Relaxed surfaces of Ge10Si7 (R-3m)

Miller indices refer to the conventional cell with roughly a = 10.6 Å, c = 26.0 Å. A slab's termination, or an adsorbate's site, needn't be the most stable one. Unless it was free, the lattice is the bulk crystal's, which may come from another functional.

A (0001) slab (20 Ge and 14 Si atoms), relaxed in r2SCAN:
34
Lattice="10.5998 0 0 -5.2999 9.1797 0 0 0 20.2743" pbc="T T F"
Ge -1.148 3.071 7.193
Ge 1.148 3.071 7.193
Ge -3.214 6.65 7.193
Ge 3.214 6.65 7.193
Ge -2.066 8.638 7.193
Ge 2.066 8.638 7.193
Si 1.95 1.126 8.202
Si 8.65 1.126 8.202
Si -1.92 5.011 8.24
Si 1.92 5.011 8.24
Si 5.3 6.928 8.202
Si 0 8.337 8.24
Ge 0 0 8.937
Si 0 6.12 8.944
Ge 5.3 0.622 10.148
Ge 3.189 1.841 10.126
Ge 7.411 1.841 10.126
Ge 3.189 4.279 10.148
Ge 7.411 4.279 10.148
Ge 5.3 5.498 10.126
Si 0 0 11.33
Ge 0 6.12 11.337
Si 1.92 1.109 12.034
Si 8.68 1.109 12.034
Si 5.3 6.963 12.034
Si -1.95 4.994 12.073
Si 1.95 4.994 12.073
Si 0 8.371 12.073
Ge -1.148 3.048 13.082
Ge 1.148 3.048 13.082
Ge -3.234 6.661 13.082
Ge 3.234 6.661 13.082
Ge -2.086 8.65 13.082
Ge 2.086 8.65 13.082

A (0001) slab with H added as an adsorbate (20 Ge, 1 H and 14 Si atoms), relaxed in r2SCAN with the first 20 atoms held:
35
Lattice="10.5998 0 0 -5.2999 9.1797 0 0 0 20.2743" pbc="T T F"
Ge -1.148 3.071 5.943
Ge 1.148 3.071 5.943
Ge -3.214 6.65 5.943
Ge 3.214 6.65 5.943
Ge -2.066 8.638 5.943
Ge 2.066 8.638 5.943
Si 1.95 1.126 6.952
Si 8.65 1.126 6.952
Si -1.92 5.011 6.99
Si 1.92 5.011 6.99
Si 5.3 6.928 6.952
Si 0 8.337 6.99
Ge 0 0 7.687
Si 0 6.12 7.694
Ge 5.3 0.622 8.898
Ge 3.189 1.841 8.876
Ge 7.411 1.841 8.876
Ge 3.189 4.279 8.898
Ge 7.411 4.279 8.898
Ge 5.3 5.498 8.876
Si 10.549 0.011 10.078
Ge 0.016 6.169 10.081
Si 1.941 1.05 10.788
Si 8.658 1.191 10.839
Si -1.908 4.938 10.83
Si 2.032 5.109 10.831
Si 5.161 6.955 10.791
Si -0.064 8.433 10.877
Ge 0.92 3.099 11.514
Ge -3.154 6.874 11.51
Ge 2.03 8.744 12.023
Ge -1.35 3.067 12.287
Ge 3.28 6.598 12.276
Ge -2.019 8.839 12.275
H 7.031 0.131 13.423

A (0001) slab (20 Ge and 14 Si atoms), relaxed in r2SCAN with the first 20 atoms held:
34
Lattice="10.5998 0 0 -5.2999 9.1797 0 0 0 20.2743" pbc="T T F"
Ge -1.148 3.071 5.943
Ge 1.148 3.071 5.943
Ge -3.214 6.65 5.943
Ge 3.214 6.65 5.943
Ge -2.066 8.638 5.943
Ge 2.066 8.638 5.943
Si 1.95 1.126 6.952
Si 8.65 1.126 6.952
Si -1.92 5.011 6.99
Si 1.92 5.011 6.99
Si 5.3 6.928 6.952
Si 0 8.337 6.99
Ge 0 0 7.687
Si 0 6.12 7.694
Ge 5.3 0.622 8.898
Ge 3.189 1.841 8.876
Ge 7.411 1.841 8.876
Ge 3.189 4.279 8.898
Ge 7.411 4.279 8.898
Ge 5.3 5.498 8.876
Si 0.001 0 10.075
Ge 0.001 6.118 10.08
Si 1.985 1.034 10.808
Si 8.712 1.199 10.806
Si -1.92 4.897 10.848
Si 2.019 5.069 10.849
Si 5.204 6.946 10.807
Si -0.097 8.392 10.846
Ge 0.936 3.054 11.563
Ge -3.123 6.844 11.563
Ge 2.189 8.461 11.562
Ge -1.354 3.039 12.342
Ge 3.346 6.485 12.345
Ge -1.987 8.832 12.341
